Relaxed crystal structures

Li5AlSi2O8 (C2), relaxed in r2SCAN:
{"group": "C2", "cell": {"a": 7.203, "b": 7.232, "c": 6.229, "beta": 90.17}, "sites": [["Li", "2a", 0, 0, 0], ["Li", "2a", 0, 0.3558, 0], ["Li", "2b", 0, 0.3665, 0.5], ["Li", "4c", 0.1913, 0.6516, 0.7595], ["Al", "2b", 0, 0.9968, 0.5], ["Si", "4c", 0.1758, 0.6678, 0.2466], ["O", "4c", 0.0276, 0.5026, 0.2519], ["O", "4c", 0.0489, 0.8609, 0.2746], ["O", "4c", 0.186, 0.1535, 0.5378], ["O", "4c", 0.2005, 0.1769, 0.966]]}

Li5AlSi2O8 (P21), relaxed in r2SCAN:
{"group": "P2_1", "cell": {"a": 4.923, "b": 10.361, "c": 6.246, "beta": 89.51}, "sites": [["Al", "2a", 0.0611, 0.164, 0.2358], ["Li", "2a", 0.0611, 0.1706, 0.7334], ["Li", "2a", 0.4374, 0.836, 0.2494], ["Li", "2a", 0.4478, 0.8401, 0.7546], ["Li", "2a", 0.9439, 0.4183, 0.501], ["Li", "2a", 0.5363, 0.5774, 0.0248], ["Si", "2a", 0.0759, 0.4105, -0.0155], ["Si", "2a", 0.4507, 0.5867, 0.5036], ["O", "2a", 0.9592, 0.3427, 0.7748], ["O", "2a", 0.9611, 0.3275, 0.1994], ["O", "2a", 0.584, 0.6596, 0.7184], ["O", "2a", 0.5419, 0.6619, 0.2911], ["O", "2a", 0.0302, 0.0643, 0.0047], ["O", "2a", 0.4584, 0.9387, 0.5024], ["O", "2a", 0.8865, 0.1003, 0.4599], ["O", "2a", 0.5995, 0.9115, 0.0002]]}
